Relaxed structures from a DFT study of SiH2(NMe2)2 adsorbed on Ru(0001), with a quarter layer of O in hcp hollows (2×2)

They can include metastable forms and reference structures, such as a clean host or a free molecule. Learned potentials proposed many of the starting structures, and made any amorphous part.

A slab (C4H14N2O4Ru64Si), relaxed in r2SCAN+rVV10 with the first 32 atoms held:
89
Lattice="10.788 0 0 -5.394 9.3427 0 0 0 28" pbc="T T F"
Ru 0 1.557 5
Ru 2.697 1.557 5
Ru 5.394 1.557 5
Ru 8.091 1.557 5
Ru -1.349 3.893 5
Ru 1.349 3.893 5
Ru 4.045 3.893 5
Ru 6.743 3.893 5
Ru -2.697 6.229 5
Ru 0 6.229 5
Ru 2.697 6.229 5
Ru 5.394 6.229 5
Ru -4.045 8.564 5
Ru -1.349 8.564 5
Ru 1.349 8.564 5
Ru 4.045 8.564 5
Ru 1.349 0.779 7.126
Ru 4.045 0.779 7.126
Ru 6.743 0.779 7.126
Ru 9.44 0.779 7.126
Ru 0 3.114 7.126
Ru 2.697 3.114 7.126
Ru 5.394 3.114 7.126
Ru 8.091 3.114 7.126
Ru -1.349 5.45 7.126
Ru 1.349 5.45 7.126
Ru 4.045 5.45 7.126
Ru 6.743 5.45 7.126
Ru -2.697 7.786 7.126
Ru 0 7.786 7.126
Ru 2.697 7.786 7.126
Ru 5.394 7.786 7.126
Ru 0.002 1.544 9.225
Ru 2.69 1.543 9.239
Ru 8.113 1.539 9.245
Ru 5.395 1.558 9.234
Ru 4.062 3.899 9.248
Ru 6.731 3.904 9.24
Ru -2.693 6.228 9.215
Ru 2.708 6.234 9.223
Ru -1.323 3.901 9.287
Ru 1.337 3.903 9.289
Ru 0.002 6.224 9.303
Ru 5.399 6.193 9.261
Ru 1.361 8.546 9.261
Ru -4.019 8.566 9.256
Ru -1.349 8.55 9.255
Ru 4.016 8.581 9.262
Ru 1.4 0.725 11.331
Ru 9.391 0.727 11.344
Ru 3.986 0.787 11.272
Ru 6.793 0.754 11.326
Ru 2.719 3.098 11.267
Ru 5.427 3.139 11.345
Ru 8.079 3.107 11.273
Ru 4.145 5.4 11.337
Ru 6.665 5.422 11.324
Ru -2.724 7.849 11.332
Ru 2.73 7.845 11.344
Ru 5.391 7.779 11.258
Ru 0.007 3.204 11.371
Ru -1.264 5.397 11.373
Ru 1.274 5.402 11.373
Ru 0.008 7.843 11.391
O 0.008 1.557 12.499
O -2.713 6.191 12.482
O 2.736 6.178 12.479
H 7.062 0.767 12.995
O 3.842 1.021 13.24
H 7.835 2.786 13.362
N 5.692 2.842 13.476
Si 5.446 0.899 13.591
N 0.046 8.306 13.587
H 7.129 4.337 13.943
H -2.051 8.165 13.88
H 2.148 8.186 13.893
H 3.689 3.276 13.992
C 7.014 3.251 13.955
H 4.827 4.63 14.219
C 4.696 3.547 14.305
H 1.256 6.711 14.285
C -1.127 7.815 14.333
C 1.218 7.8 14.317
H -1.128 6.723 14.367
H 5.82 0.939 15.048
H 7.186 2.885 14.978
H 4.82 3.257 15.357
H 1.161 8.124 15.364
H -1.086 8.201 15.361

A slab (C4H14N2O4Ru64Si), relaxed in r2SCAN+rVV10 with the first 32 atoms held:
89
Lattice="10.788 0 0 -5.394 9.3427 0 0 0 28" pbc="T T F"
Ru 0 1.557 5
Ru 2.697 1.557 5
Ru 5.394 1.557 5
Ru 8.091 1.557 5
Ru -1.349 3.893 5
Ru 1.349 3.893 5
Ru 4.045 3.893 5
Ru 6.743 3.893 5
Ru -2.697 6.229 5
Ru 0 6.229 5
Ru 2.697 6.229 5
Ru 5.394 6.229 5
Ru -4.045 8.564 5
Ru -1.349 8.564 5
Ru 1.349 8.564 5
Ru 4.045 8.564 5
Ru 1.349 0.779 7.126
Ru 4.045 0.779 7.126
Ru 6.743 0.779 7.126
Ru 9.44 0.779 7.126
Ru 0 3.114 7.126
Ru 2.697 3.114 7.126
Ru 5.394 3.114 7.126
Ru 8.091 3.114 7.126
Ru -1.349 5.45 7.126
Ru 1.349 5.45 7.126
Ru 4.045 5.45 7.126
Ru 6.743 5.45 7.126
Ru -2.697 7.786 7.126
Ru 0 7.786 7.126
Ru 2.697 7.786 7.126
Ru 5.394 7.786 7.126
Ru 5.397 1.542 9.226
Ru 8.082 1.547 9.237
Ru -1.329 3.899 9.247
Ru -2.688 6.233 9.211
Ru 2.711 6.232 9.212
Ru 4.025 8.568 9.226
Ru 0.015 1.543 9.251
Ru 2.713 1.536 9.255
Ru 1.341 3.898 9.251
Ru 4.065 3.901 9.278
Ru 6.738 3.909 9.278
Ru 0.007 6.196 9.267
Ru 5.397 6.208 9.26
Ru -4.021 8.567 9.254
Ru -1.371 8.577 9.258
Ru 1.38 8.567 9.273
Ru 3.986 0.732 11.344
Ru 9.398 0.793 11.284
Ru 2.673 3.1 11.266
Ru 8.123 3.101 11.262
Ru 0.003 3.152 11.278
Ru -2.661 7.843 11.335
Ru -0.009 7.771 11.283
Ru 1.413 0.764 11.38
Ru 6.796 0.754 11.366
Ru 5.396 3.204 11.359
Ru -1.246 5.393 11.355
Ru 1.279 5.399 11.354
Ru 4.127 5.389 11.367
Ru 6.671 5.4 11.367
Ru 2.698 7.814 11.38
Ru 5.427 7.81 11.363
H 1.303 8.496 12.405
O 5.369 1.596 12.505
O 2.722 6.146 12.521
O -2.656 6.195 12.497
H 5.855 7.439 12.896
O 9.33 0.799 13.3
Si 5.068 8.99 13.481
N 1.22 0.617 13.604
H 0.219 2.477 13.79
H -2.938 8.256 13.903
H 1.976 2.521 14.116
H 3.255 0.472 14.17
C 1.056 1.938 14.239
C -3.076 9.264 14.299
H 6.208 6.674 14.751
N 4.703 8.147 14.929
H 4.586 6.038 15.05
H 8.438 0.023 15.337
H 0.853 1.82 15.311
C 5.275 6.862 15.284
H -3.307 9.19 15.369
H 2.723 7.626 15.457
C 3.465 8.413 15.649
H 5.493 6.828 16.358
H 3.655 8.444 16.728

A slab (C4H14N2O4Ru64Si), relaxed in rev-vdW-DF2 with the first 32 atoms held:
89
Lattice="10.8452 0 0 -5.4226 9.3922 0 0 0 28.1484" pbc="T T F"
Ru 0 1.565 5.027
Ru 2.711 1.565 5.027
Ru 5.423 1.565 5.027
Ru 8.134 1.565 5.027
Ru -1.356 3.914 5.027
Ru 1.356 3.914 5.027
Ru 4.066 3.914 5.027
Ru 6.779 3.914 5.027
Ru -2.711 6.262 5.027
Ru 0 6.262 5.027
Ru 2.711 6.262 5.027
Ru 5.423 6.262 5.027
Ru -4.066 8.609 5.027
Ru -1.356 8.609 5.027
Ru 1.356 8.609 5.027
Ru 4.066 8.609 5.027
Ru 1.356 0.783 7.164
Ru 4.066 0.783 7.164
Ru 6.779 0.783 7.164
Ru 9.49 0.783 7.164
Ru 0 3.131 7.164
Ru 2.711 3.131 7.164
Ru 5.423 3.131 7.164
Ru 8.134 3.131 7.164
Ru -1.356 5.479 7.164
Ru 1.356 5.479 7.164
Ru 4.066 5.479 7.164
Ru 6.779 5.479 7.164
Ru -2.711 7.827 7.164
Ru 0 7.827 7.164
Ru 2.711 7.827 7.164
Ru 5.423 7.827 7.164
Ru 8.155 1.55 9.293
Ru 0.001 1.553 9.273
Ru 2.704 1.553 9.289
Ru 5.422 1.566 9.285
Ru -1.333 3.921 9.333
Ru 1.346 3.923 9.335
Ru 4.083 3.918 9.297
Ru 6.768 3.924 9.29
Ru 5.426 6.228 9.306
Ru -2.707 6.261 9.263
Ru 2.721 6.266 9.271
Ru -4.043 8.612 9.303
Ru -1.356 8.596 9.306
Ru 1.366 8.592 9.31
Ru 4.039 8.626 9.308
Ru 0.001 6.26 9.35
Ru 4.009 0.79 11.338
Ru 2.732 3.117 11.328
Ru 8.122 3.123 11.333
Ru 5.42 7.821 11.319
Ru 1.404 0.73 11.391
Ru 9.442 0.732 11.405
Ru 6.826 0.761 11.384
Ru 0.006 3.217 11.429
Ru 5.454 3.154 11.41
Ru -1.273 5.427 11.431
Ru 1.282 5.431 11.43
Ru 4.165 5.431 11.395
Ru 6.703 5.454 11.384
Ru -2.741 7.886 11.39
Ru 2.746 7.883 11.401
Ru 0.011 7.883 11.458
O 2.748 6.208 12.544
O 0.007 1.566 12.567
O -2.725 6.224 12.551
H 7.113 0.781 13.064
O 3.87 1.004 13.311
H 7.863 2.829 13.443
N 5.71 2.858 13.553
Si 5.488 0.898 13.668
N 0.069 8.34 13.666
C 7.03 3.276 14.047
H 7.134 4.372 14.047
H -2.036 8.193 13.973
H 2.185 8.242 13.953
H 3.687 3.265 14.06
H 4.815 4.643 14.303
C 4.697 3.549 14.382
H 1.303 6.752 14.374
C -1.101 7.84 14.421
C 1.256 7.85 14.393
H -1.099 6.74 14.451
H 5.857 0.942 15.135
H 7.2 2.898 15.075
H 4.819 3.253 15.442
H 1.205 8.186 15.445
H -1.052 8.223 15.459

A slab (C4H14N2O4Ru64Si), relaxed in vdW-DF2 with the first 32 atoms held:
89
Lattice="11.1785 0 0 -5.5893 9.6809 0 0 0 29.0136" pbc="T T F"
Ru 0 1.613 5.181
Ru 2.795 1.613 5.181
Ru 5.589 1.613 5.181
Ru 8.384 1.613 5.181
Ru -1.398 4.034 5.181
Ru 1.398 4.034 5.181
Ru 4.191 4.034 5.181
Ru 6.987 4.034 5.181
Ru -2.795 6.455 5.181
Ru 0 6.455 5.181
Ru 2.795 6.455 5.181
Ru 5.589 6.455 5.181
Ru -4.191 8.874 5.181
Ru -1.398 8.874 5.181
Ru 1.398 8.874 5.181
Ru 4.191 8.874 5.181
Ru 1.398 0.807 7.384
Ru 4.191 0.807 7.384
Ru 6.987 0.807 7.384
Ru 9.782 0.807 7.384
Ru 0 3.227 7.384
Ru 2.795 3.227 7.384
Ru 5.589 3.227 7.384
Ru 8.384 3.227 7.384
Ru -1.398 5.647 7.384
Ru 1.398 5.647 7.384
Ru 4.191 5.647 7.384
Ru 6.987 5.647 7.384
Ru -2.795 8.068 7.384
Ru 0 8.068 7.384
Ru 2.795 8.068 7.384
Ru 5.589 8.068 7.384
Ru 0.003 1.601 9.544
Ru -2.792 6.455 9.541
Ru 2.804 6.459 9.544
Ru 2.787 1.6 9.572
Ru 5.588 1.618 9.584
Ru 8.407 1.597 9.578
Ru -1.371 4.047 9.619
Ru 1.382 4.048 9.62
Ru 4.216 4.04 9.586
Ru 6.969 4.046 9.582
Ru 5.593 6.41 9.599
Ru 0 6.457 9.648
Ru -4.165 8.88 9.588
Ru -1.398 8.861 9.597
Ru 1.409 8.857 9.6
Ru 4.16 8.893 9.594
Ru 1.456 0.744 11.738
Ru 4.123 0.805 11.68
Ru 7.043 0.795 11.713
Ru 2.813 3.216 11.662
Ru 8.373 3.215 11.659
Ru 6.895 5.606 11.748
Ru -2.829 8.142 11.74
Ru 5.584 8.061 11.657
Ru 2.83 8.151 11.749
Ru 9.709 0.751 11.754
Ru 0.002 3.329 11.781
Ru 5.616 3.255 11.806
Ru -1.304 5.585 11.788
Ru 1.309 5.592 11.783
Ru 4.303 5.588 11.752
Ru 0.02 8.13 11.819
O 0 1.606 12.899
O -2.81 6.422 12.893
O 2.831 6.414 12.88
H 7.011 0.868 13.508
O 4.013 0.932 13.707
N 5.759 2.89 14.079
H 7.903 2.914 14.159
N 0.107 8.61 14.177
Si 5.57 0.896 14.258
H 3.688 3.271 14.445
H 2.236 8.607 14.434
H -1.987 8.305 14.493
H 7.131 4.452 14.611
C 7.046 3.364 14.675
C 4.658 3.578 14.832
H 4.758 4.664 14.752
H 1.454 7.067 14.813
H -0.972 6.899 14.879
C -1.04 7.988 14.918
C 1.349 8.151 14.875
H 5.806 0.95 15.733
H 7.106 3.072 15.732
H 4.706 3.302 15.895
H 1.304 8.438 15.934
H -1.009 8.3 15.971

A slab (C4H14N2O4Ru64Si), relaxed in rev-vdW-DF2 with the first 32 atoms held:
89
Lattice="10.8452 0 0 -5.4226 9.3922 0 0 0 28.1484" pbc="T T F"
Ru 0 1.565 5.027
Ru 2.711 1.565 5.027
Ru 5.423 1.565 5.027
Ru 8.134 1.565 5.027
Ru -1.356 3.914 5.027
Ru 1.356 3.914 5.027
Ru 4.066 3.914 5.027
Ru 6.779 3.914 5.027
Ru -2.711 6.262 5.027
Ru 0 6.262 5.027
Ru 2.711 6.262 5.027
Ru 5.423 6.262 5.027
Ru -4.066 8.609 5.027
Ru -1.356 8.609 5.027
Ru 1.356 8.609 5.027
Ru 4.066 8.609 5.027
Ru 1.356 0.783 7.164
Ru 4.066 0.783 7.164
Ru 6.779 0.783 7.164
Ru 9.49 0.783 7.164
Ru 0 3.131 7.164
Ru 2.711 3.131 7.164
Ru 5.423 3.131 7.164
Ru 8.134 3.131 7.164
Ru -1.356 5.479 7.164
Ru 1.356 5.479 7.164
Ru 4.066 5.479 7.164
Ru 6.779 5.479 7.164
Ru -2.711 7.827 7.164
Ru 0 7.827 7.164
Ru 2.711 7.827 7.164
Ru 5.423 7.827 7.164
Ru 2.725 1.546 9.304
Ru 0.014 1.552 9.302
Ru 5.426 1.552 9.274
Ru 8.125 1.557 9.286
Ru -1.338 3.919 9.293
Ru 1.349 3.918 9.298
Ru 4.084 3.921 9.324
Ru 6.774 3.928 9.325
Ru 0.006 6.232 9.312
Ru 5.425 6.243 9.306
Ru -2.703 6.265 9.261
Ru 2.725 6.266 9.263
Ru -4.045 8.613 9.305
Ru -1.378 8.622 9.305
Ru 1.386 8.613 9.319
Ru 4.047 8.614 9.276
Ru 9.449 0.798 11.347
Ru 2.686 3.117 11.328
Ru 8.167 3.119 11.324
Ru 0.002 3.168 11.338
Ru -0.01 7.813 11.343
Ru 4.008 0.738 11.403
Ru 1.42 0.771 11.444
Ru 6.828 0.761 11.424
Ru 5.423 3.218 11.418
Ru -1.256 5.423 11.414
Ru 1.287 5.429 11.414
Ru 4.146 5.419 11.425
Ru 6.708 5.43 11.425
Ru -2.675 7.881 11.394
Ru 2.713 7.852 11.437
Ru 5.455 7.852 11.426
H 1.308 8.546 12.469
O 5.396 1.606 12.574
O -2.672 6.226 12.564
O 2.737 6.177 12.59
H 5.906 7.453 12.961
O 9.376 0.786 13.368
Si 5.097 9.018 13.553
N 1.224 0.618 13.68
H 0.198 2.476 13.87
H -2.947 8.304 13.98
H 1.965 2.535 14.212
H 3.269 0.486 14.256
C 1.044 1.939 14.325
C -3.094 9.317 14.38
H 6.192 6.657 14.792
N 4.73 8.179 15.015
H 4.567 6.072 15.23
H 0.833 1.809 15.403
C 5.297 6.892 15.385
H 8.541 0.074 15.453
H -3.332 9.24 15.457
H 2.759 7.729 15.662
C 3.536 8.509 15.785
H 5.59 6.892 16.45
H 3.779 8.577 16.861

A slab (C4H14N2O4Ru64Si), relaxed in vdW-DF2 with the first 32 atoms held:
89
Lattice="11.1785 0 0 -5.5893 9.6809 0 0 0 29.0136" pbc="T T F"
Ru 0 1.613 5.181
Ru 2.795 1.613 5.181
Ru 5.589 1.613 5.181
Ru 8.384 1.613 5.181
Ru -1.398 4.034 5.181
Ru 1.398 4.034 5.181
Ru 4.191 4.034 5.181
Ru 6.987 4.034 5.181
Ru -2.795 6.455 5.181
Ru 0 6.455 5.181
Ru 2.795 6.455 5.181
Ru 5.589 6.455 5.181
Ru -4.191 8.874 5.181
Ru -1.398 8.874 5.181
Ru 1.398 8.874 5.181
Ru 4.191 8.874 5.181
Ru 1.398 0.807 7.384
Ru 4.191 0.807 7.384
Ru 6.987 0.807 7.384
Ru 9.782 0.807 7.384
Ru 0 3.227 7.384
Ru 2.795 3.227 7.384
Ru 5.589 3.227 7.384
Ru 8.384 3.227 7.384
Ru -1.398 5.647 7.384
Ru 1.398 5.647 7.384
Ru 4.191 5.647 7.384
Ru 6.987 5.647 7.384
Ru -2.795 8.068 7.384
Ru 0 8.068 7.384
Ru 2.795 8.068 7.384
Ru 5.589 8.068 7.384
Ru 5.594 1.599 9.547
Ru -2.785 6.458 9.535
Ru 2.804 6.455 9.537
Ru 0.009 1.597 9.601
Ru 2.803 1.589 9.593
Ru 8.376 1.601 9.58
Ru -1.383 4.043 9.579
Ru 1.386 4.042 9.582
Ru 4.212 4.045 9.614
Ru 6.976 4.049 9.612
Ru 0.003 6.416 9.604
Ru 5.594 6.429 9.613
Ru -4.162 8.882 9.588
Ru -1.428 8.89 9.588
Ru 1.431 8.884 9.604
Ru 4.17 8.882 9.577
Ru 9.742 0.809 11.72
Ru 2.758 3.21 11.667
Ru 8.423 3.212 11.667
Ru -0.005 3.277 11.682
Ru -2.761 8.141 11.736
Ru -0.02 8.051 11.686
Ru 5.597 8.09 11.702
Ru 1.472 0.791 11.801
Ru 4.119 0.756 11.75
Ru 7.056 0.776 11.783
Ru 5.587 3.328 11.773
Ru -1.288 5.583 11.777
Ru 1.311 5.584 11.772
Ru 4.291 5.574 11.78
Ru 6.904 5.587 11.78
Ru 2.788 8.114 11.775
H 1.311 8.791 12.806
O 5.559 1.651 12.913
O -2.777 6.443 12.906
O 2.83 6.38 12.922
H 5.695 8.101 13.527
O 9.737 0.7 13.826
N 1.305 0.638 14.24
Si 5.324 9.405 14.327
H 0.343 2.54 14.451
H -3.028 8.599 14.503
H 3.387 0.474 14.679
H 2.11 2.566 14.663
C 1.195 2.003 14.866
C -3.126 9.613 14.889
H 6.5 7.222 15.716
N 4.992 8.716 15.87
H 1.068 1.915 15.952
H -3.274 9.571 15.975
H 8.88 0.252 16.195
H 4.918 6.613 16.216
C 5.617 7.454 16.313
H 3.003 8.202 16.456
C 3.73 9.016 16.581
H 5.924 7.527 17.363
H 3.927 9.139 17.652

A slab (O4Ru64), relaxed in r2SCAN+rVV10 with the first 32 atoms held:
68
Lattice="10.788 0 0 -5.394 9.3427 0 0 0 24" pbc="T T F"
Ru 0 1.557 5
Ru 2.697 1.557 5
Ru 5.394 1.557 5
Ru 8.091 1.557 5
Ru -1.349 3.893 5
Ru 1.349 3.893 5
Ru 4.045 3.893 5
Ru 6.743 3.893 5
Ru -2.697 6.229 5
Ru 0 6.229 5
Ru 2.697 6.229 5
Ru 5.394 6.229 5
Ru -4.045 8.564 5
Ru -1.349 8.564 5
Ru 1.349 8.564 5
Ru 4.045 8.564 5
Ru 1.349 0.779 7.126
Ru 4.045 0.779 7.126
Ru 6.743 0.779 7.126
Ru 9.44 0.779 7.126
Ru 0 3.114 7.126
Ru 2.697 3.114 7.126
Ru 5.394 3.114 7.126
Ru 8.091 3.114 7.126
Ru -1.349 5.45 7.126
Ru 1.349 5.45 7.126
Ru 4.045 5.45 7.126
Ru 6.743 5.45 7.126
Ru -2.697 7.786 7.126
Ru 0 7.786 7.126
Ru 2.697 7.786 7.126
Ru 5.394 7.786 7.126
Ru 2.708 1.537 9.249
Ru 5.404 1.541 9.225
Ru 8.09 1.542 9.22
Ru -2.687 6.227 9.211
Ru 2.704 6.227 9.211
Ru -4.02 8.564 9.246
Ru 0.002 1.545 9.26
Ru -1.343 3.905 9.26
Ru 1.347 3.913 9.253
Ru 4.053 3.905 9.27
Ru 6.739 3.904 9.286
Ru 0.002 6.205 9.275
Ru 5.398 6.205 9.275
Ru -1.375 8.577 9.271
Ru 1.371 8.582 9.284
Ru 4.025 8.58 9.265
Ru 1.363 0.756 11.298
Ru 2.658 3.084 11.271
Ru 8.125 3.136 11.338
Ru 0.041 3.162 11.289
Ru 0.005 7.805 11.273
Ru 2.692 7.817 11.341
Ru 5.393 7.845 11.273
Ru 3.969 0.738 11.359
Ru 6.76 0.72 11.403
Ru 9.504 0.732 11.363
Ru 5.368 3.204 11.361
Ru -1.271 5.391 11.358
Ru 1.267 5.416 11.36
Ru 4.129 5.408 11.368
Ru 6.673 5.396 11.365
Ru -2.7 7.875 11.362
O 5.311 1.604 12.524
O -2.69 6.225 12.485
O 2.703 6.206 12.5
O 8.186 1.59 12.553

A slab (O4Ru64), relaxed in vdW-DF2 with the first 32 atoms held:
68
Lattice="11.1785 0 0 -5.5893 9.6809 0 0 0 29.0136" pbc="T T F"
Ru 0 1.613 5.181
Ru 2.795 1.613 5.181
Ru 5.589 1.613 5.181
Ru 8.384 1.613 5.181
Ru -1.398 4.034 5.181
Ru 1.398 4.034 5.181
Ru 4.191 4.034 5.181
Ru 6.987 4.034 5.181
Ru -2.795 6.455 5.181
Ru 0 6.455 5.181
Ru 2.795 6.455 5.181
Ru 5.589 6.455 5.181
Ru -4.191 8.874 5.181
Ru -1.398 8.874 5.181
Ru 1.398 8.874 5.181
Ru 4.191 8.874 5.181
Ru 1.398 0.807 7.384
Ru 4.191 0.807 7.384
Ru 6.987 0.807 7.384
Ru 9.782 0.807 7.384
Ru 0 3.227 7.384
Ru 2.795 3.227 7.384
Ru 5.589 3.227 7.384
Ru 8.384 3.227 7.384
Ru -1.398 5.647 7.384
Ru 1.398 5.647 7.384
Ru 4.191 5.647 7.384
Ru 6.987 5.647 7.384
Ru -2.795 8.068 7.384
Ru 0 8.068 7.384
Ru 2.795 8.068 7.384
Ru 5.589 8.068 7.384
Ru 0.007 1.612 9.542
Ru 2.799 6.448 9.542
Ru -2.797 6.455 9.541
Ru 2.794 1.591 9.585
Ru 5.591 1.612 9.584
Ru 8.391 1.6 9.589
Ru -1.374 4.036 9.617
Ru 1.377 4.045 9.596
Ru 4.211 4.046 9.585
Ru 6.982 4.053 9.573
Ru 0.01 6.433 9.616
Ru 5.603 6.416 9.612
Ru -4.153 8.882 9.612
Ru -1.416 8.869 9.572
Ru 1.413 8.876 9.588
Ru 4.167 8.889 9.604
Ru 7.05 0.77 11.704
Ru 2.867 3.185 11.726
Ru 8.321 3.195 11.674
Ru -0.004 8.139 11.674
Ru 5.592 8.066 11.671
Ru 1.441 0.743 11.771
Ru 4.152 0.799 11.805
Ru 9.677 0.762 11.771
Ru 0.004 3.326 11.778
Ru 5.576 3.266 11.804
Ru -1.306 5.595 11.773
Ru 1.313 5.596 11.778
Ru 4.27 5.643 11.77
Ru 6.868 5.575 11.78
Ru -2.792 8.206 11.781
Ru 2.781 8.181 11.771
O -0.022 1.609 12.897
O -2.8 6.457 12.859
O 2.788 6.475 12.897
O 4.217 2.406 13.115
